Relaxed structures: Fm-3m Rh(100) on P63mc MoN(10-10)

9 cells of Rh(100) on 2 of MoN(10-10), with [01-1] along [1-213]; the film is strained by +0.7% and −1.0% in the plane and +0.2% along its normal. The learned potential PET-MAD placed the film on the substrate, for up to three pairs of terminations. DFT then relaxed up to 6 Å on each side of the interface, with the rest of the substrate held and the rest of the film rigid, and the same atoms of each slab alone.

The interface (Mo48N48Rh63), relaxed in r2SCAN+rVV10:
159
Lattice="5.6371 5.7333 0 -5.6371 5.7333 0 0 0 40.32" pbc="T T F"
N -1.377 2.861 6.837
N -1.415 5.728 6.826
N 4.222 5.728 6.826
N -1.377 8.595 6.837
Mo -0.091 1.385 7.578
Mo -2.741 4.26 7.59
Mo -0.093 4.346 7.577
Mo 2.896 4.26 7.59
Mo -0.091 7.118 7.578
Mo -2.741 7.201 7.591
Mo 2.896 7.201 7.591
Mo -0.092 10.08 7.577
N 1.39 2.864 8.054
N -4.2 5.729 8.059
N 1.437 5.729 8.059
N 1.39 8.597 8.054
N -1.402 1.429 9.141
N -1.393 4.292 9.14
N -1.402 7.163 9.141
N -1.393 10.026 9.14
Mo 2.782 2.87 9.838
Mo 2.782 8.604 9.838
Mo -5.591 5.734 9.872
Mo -2.838 5.723 9.875
Mo 0.046 5.734 9.872
Mo 2.799 5.723 9.875
Mo 0.021 2.856 9.954
Mo 0.021 8.589 9.954
N -4.199 4.301 10.745
N 1.438 4.301 10.745
N -4.188 7.159 10.744
N 1.449 7.159 10.744
N -1.526 2.866 11.567
N -1.351 5.732 11.554
N 4.286 5.732 11.554
N -1.526 8.599 11.567
Mo 0.01 1.549 12.349
Mo 0.01 4.184 12.349
Mo 0.01 7.282 12.349
Mo 0.01 9.918 12.349
Mo -2.809 4.416 12.483
Mo 2.828 4.416 12.483
Mo -2.809 7.051 12.483
Mo 2.828 7.051 12.483
N 1.456 2.867 13.245
N -4.359 5.733 13.244
N 1.278 5.733 13.244
N 1.456 8.6 13.245
N -1.362 1.435 14.072
N -1.363 4.299 14.072
N -1.363 7.168 14.072
N -1.362 10.032 14.072
Mo -2.809 5.733 14.765
Mo 2.828 5.733 14.765
Mo -0.025 2.867 14.899
Mo 2.793 2.867 14.899
Mo -0.025 8.6 14.899
Mo 2.793 8.6 14.899
Mo -5.627 5.733 15.033
Mo 0.01 5.733 15.033
N -4.177 4.292 15.723
N 1.432 4.298 15.722
N -4.213 7.176 15.714
N 1.484 7.172 15.727
N -1.523 5.736 16.547
N -1.369 8.61 16.535
N -1.382 2.871 16.561
N 4.107 5.745 16.565
Mo 0.001 7.087 17.296
Mo -0.003 10.128 17.31
Mo -0.009 1.335 17.367
Mo 2.823 4.192 17.433
Mo 0.003 4.412 17.359
Mo -2.82 7.259 17.378
Mo -2.806 4.232 17.481
Mo 2.834 7.254 17.508
N -4.181 5.738 18.144
N 1.313 2.884 18.171
N 1.452 5.734 18.186
N 1.28 8.616 18.192
N 4.216 4.322 19.017
N -1.311 7.203 18.97
N -1.388 4.31 19.093
N -1.31 1.506 19.151
Mo -2.853 8.489 19.731
Mo 0.019 5.719 19.811
Mo 2.83 5.839 19.826
Mo -2.82 5.872 19.767
Mo 2.757 8.547 19.756
Mo 0.018 11.39 19.786
Mo -0.086 8.725 20.079
Mo -0.057 3.066 20.176
N 1.296 1.453 20.433
N -4.13 4.355 20.53
N 1.369 7.198 20.478
N 1.543 4.31 20.606
Rh -1.439 7.025 21.974
Rh 0.45 1.298 22.199
Rh -1.503 3.137 22.245
Rh 4.207 5.131 22.161
Rh 2.263 7.008 22.23
Rh 2.363 3.249 22.3
Rh -3.322 5.041 22.259
Rh 0.346 5.057 22.271
Rh 0.385 8.919 22.442
Rh -1.467 5.081 24.135
Rh -3.308 7.011 24.117
Rh 4.179 7.004 24.14
Rh 0.425 3.167 24.169
Rh 2.301 5.121 24.165
Rh 0.377 6.986 24.167
Rh -1.485 8.936 24.168
Rh 2.312 8.904 24.214
Rh 0.42 10.862 24.182
Rh 2.299 3.189 26.046
Rh 4.174 5.113 26.049
Rh -1.474 7 26.043
Rh 0.438 1.277 26.055
Rh -1.449 3.176 26.05
Rh -3.337 5.097 26.053
Rh 0.417 5.096 26.05
Rh 2.284 7.006 26.067
Rh 0.399 8.916 26.061
Rh 0.417 3.184 27.964
Rh -1.462 5.096 27.964
Rh 2.296 5.096 27.964
Rh -3.341 7.007 27.964
Rh 0.417 7.007 27.964
Rh 4.175 7.007 27.964
Rh -1.462 8.918 27.964
Rh 2.296 8.918 27.964
Rh 0.417 10.829 27.964
Rh 0.416 1.274 29.86
Rh -1.463 3.185 29.86
Rh 2.295 3.185 29.86
Rh -3.342 5.096 29.86
Rh 0.416 5.096 29.86
Rh 4.174 5.096 29.86
Rh -1.463 7.007 29.86
Rh 2.295 7.007 29.86
Rh 0.416 8.918 29.86
Rh 0.415 3.183 31.755
Rh -1.464 5.094 31.755
Rh 2.294 5.094 31.755
Rh -3.343 7.005 31.755
Rh 0.415 7.005 31.755
Rh 4.173 7.005 31.755
Rh -1.464 8.916 31.755
Rh 2.294 8.916 31.755
Rh 0.415 10.827 31.755
Rh 0.418 1.273 33.566
Rh -1.461 3.184 33.566
Rh 2.297 3.184 33.566
Rh -3.34 5.095 33.566
Rh 0.418 5.095 33.566
Rh 4.176 5.095 33.566
Rh -1.461 7.006 33.566
Rh 2.297 7.006 33.566
Rh 0.418 8.917 33.566

The strained slab of Fm-3m Rh(100) alone (Rh63), relaxed in r2SCAN+rVV10:
63
Lattice="5.6371 5.7333 0 -5.6371 5.7333 0 0 0 25.6" pbc="T T F"
Rh 0.495 1.413 7.144
Rh -1.384 3.324 7.144
Rh 2.374 3.324 7.144
Rh -3.263 5.235 7.144
Rh 0.495 5.236 7.144
Rh 4.253 5.236 7.144
Rh -1.384 7.146 7.144
Rh 2.374 7.147 7.144
Rh 0.495 9.058 7.144
Rh -1.384 1.413 8.983
Rh -3.263 3.324 8.983
Rh 0.495 3.324 8.983
Rh -5.142 5.236 8.983
Rh -1.384 5.236 8.983
Rh 2.374 5.235 8.983
Rh -3.263 7.147 8.983
Rh 0.495 7.147 8.983
Rh -1.384 9.058 8.983
Rh 0.495 1.413 10.881
Rh -1.384 3.324 10.881
Rh 2.374 3.324 10.881
Rh -3.263 5.236 10.881
Rh 0.495 5.235 10.881
Rh 4.253 5.235 10.881
Rh -1.384 7.147 10.881
Rh 2.374 7.147 10.881
Rh 0.495 9.058 10.881
Rh -1.384 1.413 12.8
Rh -3.263 3.324 12.8
Rh 0.495 3.324 12.8
Rh -5.142 5.236 12.8
Rh -1.384 5.236 12.8
Rh 2.374 5.236 12.8
Rh -3.263 7.147 12.8
Rh 0.495 7.147 12.8
Rh -1.384 9.058 12.8
Rh 0.494 1.414 14.696
Rh -1.385 3.325 14.696
Rh 2.373 3.325 14.696
Rh -3.264 5.236 14.696
Rh 0.494 5.236 14.696
Rh 4.252 5.236 14.696
Rh -1.385 7.147 14.696
Rh 2.373 7.147 14.696
Rh 0.494 9.058 14.696
Rh -1.385 1.412 16.591
Rh -3.264 3.323 16.591
Rh 0.493 3.323 16.591
Rh -5.144 5.234 16.591
Rh -1.385 5.234 16.591
Rh 2.372 5.234 16.591
Rh -3.264 7.145 16.591
Rh 0.494 7.145 16.591
Rh -1.385 9.056 16.591
Rh 0.496 1.413 18.402
Rh -1.383 3.324 18.402
Rh 2.375 3.324 18.402
Rh -3.262 5.235 18.402
Rh 0.496 5.235 18.402
Rh 4.254 5.235 18.402
Rh -1.383 7.146 18.402
Rh 2.375 7.146 18.402
Rh 0.496 9.057 18.402

The interface (Mo48N48Rh63), relaxed in r2SCAN+rVV10:
159
Lattice="5.6371 5.7333 0 -5.6371 5.7333 0 0 0 40.32" pbc="T T F"
N -1.426 4.296 6.832
N 4.211 4.296 6.832
N -1.423 7.158 6.832
N 4.214 7.158 6.832
Mo -2.694 5.731 7.534
Mo 2.943 5.731 7.534
Mo -2.75 2.859 7.618
Mo -0.098 2.867 7.567
Mo -0.059 5.729 7.619
Mo 5.578 5.729 7.619
Mo -2.75 8.592 7.618
Mo -0.098 8.6 7.567
N 1.407 4.297 8.045
N -4.233 7.159 8.048
N 1.404 7.159 8.048
N 1.407 10.031 8.045
N -1.361 2.859 9.149
N -1.486 5.726 9.135
N 4.151 5.726 9.135
N -1.361 8.592 9.149
Mo 0.027 1.347 9.871
Mo -2.85 4.21 9.931
Mo 2.787 4.21 9.931
Mo 0.027 4.373 9.869
Mo 0.027 7.081 9.871
Mo -2.852 7.248 9.929
Mo 2.785 7.248 9.929
Mo 0.027 10.106 9.869
N 1.301 2.862 10.741
N -4.188 5.728 10.742
N 1.45 5.728 10.742
N 1.301 8.595 10.741
N -1.379 1.433 11.558
N -1.381 4.3 11.558
N -1.379 7.166 11.558
N -1.381 10.033 11.558
Mo -2.809 2.867 12.28
Mo -2.809 8.6 12.28
Mo -2.844 5.733 12.414
Mo -0.025 5.733 12.414
Mo 2.793 5.733 12.414
Mo 5.612 5.733 12.414
Mo 0.01 2.867 12.548
Mo 0.01 8.6 12.548
N -4.181 4.301 13.241
N 1.456 4.301 13.241
N -4.181 7.165 13.241
N 1.456 7.165 13.241
N -1.54 2.867 14.069
N -1.362 5.733 14.068
N 4.275 5.733 14.068
N -1.54 8.6 14.069
Mo 0.01 1.549 14.83
Mo 0.01 4.184 14.83
Mo 0.01 7.282 14.83
Mo 0.01 9.918 14.83
Mo -2.809 4.416 14.963
Mo 2.828 4.416 14.963
Mo -2.809 7.051 14.963
Mo 2.828 7.051 14.963
N 1.506 2.865 15.734
N -4.354 5.737 15.726
N 1.286 5.725 15.727
N 1.412 8.6 15.727
N -1.352 1.427 16.541
N -1.384 4.294 16.539
N -1.357 7.178 16.573
N -1.379 10.01 16.571
Mo 0.001 2.886 17.328
Mo -2.816 5.736 17.277
Mo 2.823 5.763 17.282
Mo 2.806 8.572 17.307
Mo -0.006 8.619 17.448
Mo -0.008 5.687 17.508
Mo -2.816 8.574 17.48
Mo -0.007 11.456 17.508
N -4.171 4.302 18.169
N 1.445 4.311 18.209
N -4.219 7.146 18.205
N 1.432 7.151 18.169
N -1.375 2.86 18.939
N -1.526 5.705 19.07
N 4.111 5.741 19.069
N -1.33 8.595 19.162
Mo -0.01 1.379 19.795
Mo -0.007 4.335 19.792
Mo 0.01 7.022 19.762
Mo 0.013 10.158 19.766
Mo -2.822 4.124 19.858
Mo 2.825 4.168 19.889
Mo -2.812 7.278 19.886
Mo 2.817 7.325 19.851
N 1.326 2.857 20.472
N 1.263 8.592 20.464
N -4.167 5.715 20.599
N 1.465 5.74 20.603
Rh -1.408 2.867 21.98
Rh 2.303 2.866 22.193
Rh 4.232 4.72 22.199
Rh -1.404 6.751 22.206
Rh 0.393 0.903 22.297
Rh -3.221 4.808 22.282
Rh 0.398 4.835 22.29
Rh 2.416 6.662 22.286
Rh 0.52 8.602 22.267
Rh 0.426 2.869 24.111
Rh -1.412 4.807 24.131
Rh 4.225 6.662 24.135
Rh -1.425 8.602 24.124
Rh 2.38 8.602 24.136
Rh 2.342 4.759 24.156
Rh -3.295 6.71 24.154
Rh 0.469 6.713 24.169
Rh 0.467 10.492 24.169
Rh 0.463 0.957 26.029
Rh -1.413 2.869 26.026
Rh 2.322 2.869 26.043
Rh -3.285 4.782 26.039
Rh 0.462 4.78 26.028
Rh 4.221 4.769 26.032
Rh -1.416 6.701 26.031
Rh 2.352 6.689 26.039
Rh 0.483 8.602 26.044
Rh 0.467 2.869 27.947
Rh -1.412 4.78 27.947
Rh 2.346 4.78 27.947
Rh -3.291 6.691 27.947
Rh 0.467 6.691 27.947
Rh 4.226 6.691 27.947
Rh -1.412 8.602 27.947
Rh 2.347 8.602 27.947
Rh 0.468 10.513 27.947
Rh 0.466 0.958 29.843
Rh -1.413 2.869 29.843
Rh 2.345 2.869 29.843
Rh -3.292 4.78 29.843
Rh 0.466 4.78 29.843
Rh 4.224 4.78 29.843
Rh -1.413 6.691 29.843
Rh 2.345 6.691 29.843
Rh 0.466 8.602 29.843
Rh 0.466 2.867 31.738
Rh -1.413 4.778 31.738
Rh 2.345 4.778 31.738
Rh -3.292 6.69 31.738
Rh 0.466 6.69 31.738
Rh 4.224 6.689 31.738
Rh -1.413 8.601 31.738
Rh 2.345 8.601 31.738
Rh 0.466 10.512 31.738
Rh 0.469 0.957 33.549
Rh -1.41 2.868 33.549
Rh 2.348 2.868 33.549
Rh -3.289 4.779 33.549
Rh 0.469 4.779 33.549
Rh 4.227 4.779 33.549
Rh -1.41 6.69 33.549
Rh 2.348 6.69 33.549
Rh 0.469 8.601 33.549
